Relaxed surfaces of Ti2AlZn (P4/mmm)

Miller indices refer to the conventional cell with roughly a = 2.8 Å, c = 8.1 Å. A slab's termination, or an adsorbate's site, needn't be the most stable one. Unless it was free, the lattice is the bulk crystal's, which may come from another functional.

A (001) slab (2 Al, 4 Ti and 2 Zn atoms), relaxed in PBEsol with the first 4 atoms held:
8
Lattice="2.7838 0 0 0 2.7838 0 0 0 28.5201" pbc="T T F"
Al 0 0 11.29
Ti 1.392 1.392 13.29
Zn 0 0 15.23
Ti 1.392 1.392 17.171
Zn 0 0 7.437
Ti 1.392 1.392 9.285
Al 0 0 19.179
Ti 1.392 1.392 21.115

A (102) slab (7 Al, 14 Ti and 7 Zn atoms), relaxed in PBEsol:
28
Lattice="2.7838 0 0 0 9.6487 0 0 0 28.3757" pbc="T T F"
Al 0 6.436 7.292
Zn 0 1.6 7.359
Ti 1.392 4.01 7.397
Ti 1.392 8.882 7.449
Zn 0 0.012 9.647
Ti 1.392 2.413 9.635
Al 0 4.852 9.618
Ti 1.392 7.281 9.66
Ti 1.392 0.796 11.902
Al 0 3.233 11.912
Ti 1.392 5.665 11.924
Zn 0 8.054 11.918
Al 0 1.617 14.188
Ti 1.392 4.062 14.213
Zn 0 6.441 14.188
Ti 1.392 8.821 14.163
Al 0 0.001 16.464
Ti 1.392 2.438 16.474
Zn 0 4.828 16.458
Ti 1.392 7.218 16.452
Ti 1.392 0.821 18.741
Zn 0 3.222 18.729
Ti 1.392 5.602 18.716
Al 0 8.03 18.758
Ti 1.392 4.001 20.927
Zn 0 1.634 21.017
Ti 1.392 8.873 20.979
Al 0 6.446 21.084

A (110) slab (7 Al, 14 Ti and 7 Zn atoms), relaxed in PBEsol:
28
Lattice="3.9369 0 0 0 7.8803 0 0 0 26.5107" pbc="T T F"
Al 1.968 0 7.309
Ti 0 2.003 7.379
Ti 0 5.877 7.379
Zn 1.968 3.94 7.462
Al 0 0 9.258
Ti 1.968 1.979 9.315
Zn 0 3.94 9.31
Ti 1.968 5.902 9.315
Al 1.968 0 11.289
Ti 0 1.991 11.28
Zn 1.968 3.94 11.282
Ti 0 5.889 11.28
Al 0 0 13.255
Ti 1.968 2.006 13.255
Zn 0 3.94 13.255
Ti 1.968 5.875 13.255
Al 1.968 0 15.221
Ti 0 1.991 15.231
Zn 1.968 3.94 15.228
Ti 0 5.889 15.231
Ti 1.968 1.979 17.196
Zn 0 3.94 17.201
Ti 1.968 5.902 17.196
Al 0 0 17.253
Zn 1.968 3.94 19.048
Ti 0 2.003 19.132
Ti 0 5.877 19.132
Al 1.968 0 19.202

A (203) slab (18 Al, 36 Ti and 18 Zn atoms), relaxed in PBEsol:
72
Lattice="2.7838 0 0 0 35.6733 0 0 0 25.7691" pbc="T T F"
Zn 0 3.568 7.435
Ti 1.392 1.246 7.868
Al 0 16.548 7.941
Ti 1.392 18.943 7.914
Al 0 34.437 7.946
Ti 1.392 14.128 8.325
Ti 1.392 32.023 8.312
Zn 0 29.6 8.543
Zn 0 11.712 8.57
Ti 1.392 9.343 8.934
Ti 1.392 27.227 8.9
Al 0 6.877 9.04
Al 0 24.738 9.014
Ti 1.392 22.304 9.43
Ti 1.392 4.495 9.548
Zn 0 20.009 9.907
Zn 0 2.172 9.998
Ti 1.392 17.639 10.199
Ti 1.392 35.518 10.224
Al 0 15.222 10.432
Al 0 33.096 10.429
Ti 1.392 12.789 10.722
Ti 1.392 30.666 10.708
Zn 0 10.401 11.028
Zn 0 28.282 10.989
Ti 1.392 8.02 11.3
Ti 1.392 25.912 11.257
Al 0 23.494 11.514
Al 0 5.643 11.642
Ti 1.392 21.118 11.989
Ti 1.392 3.263 12.09
Zn 0 18.73 12.338
Zn 0 0.885 12.368
Ti 1.392 16.355 12.611
Ti 1.392 34.175 12.63
Al 0 13.926 12.885
Al 0 31.763 12.885
Ti 1.392 29.351 13.14
Ti 1.392 11.497 13.158
Zn 0 9.123 13.432
Zn 0 26.968 13.402
Ti 1.392 24.59 13.679
Ti 1.392 6.735 13.78
Al 0 22.21 14.127
Al 0 4.359 14.255
Ti 1.392 1.941 14.512
Ti 1.392 19.832 14.469
Zn 0 17.451 14.741
Zn 0 35.244 14.781
Ti 1.392 15.064 15.047
Ti 1.392 32.86 15.062
Al 0 12.631 15.338
Al 0 30.43 15.341
Ti 1.392 28.008 15.545
Ti 1.392 10.214 15.57
Zn 0 25.681 15.771
Zn 0 7.844 15.862
Ti 1.392 23.357 16.221
Ti 1.392 5.549 16.34
Al 0 20.976 16.729
Al 0 3.114 16.755
Ti 1.392 18.509 16.835
Ti 1.392 0.625 16.869
Zn 0 16.141 17.199
Zn 0 33.926 17.226
Ti 1.392 13.724 17.445
Ti 1.392 31.503 17.457
Al 0 11.305 17.828
Al 0 29.088 17.823
Ti 1.392 8.91 17.856
Ti 1.392 26.607 17.902
Zn 0 24.284 18.334
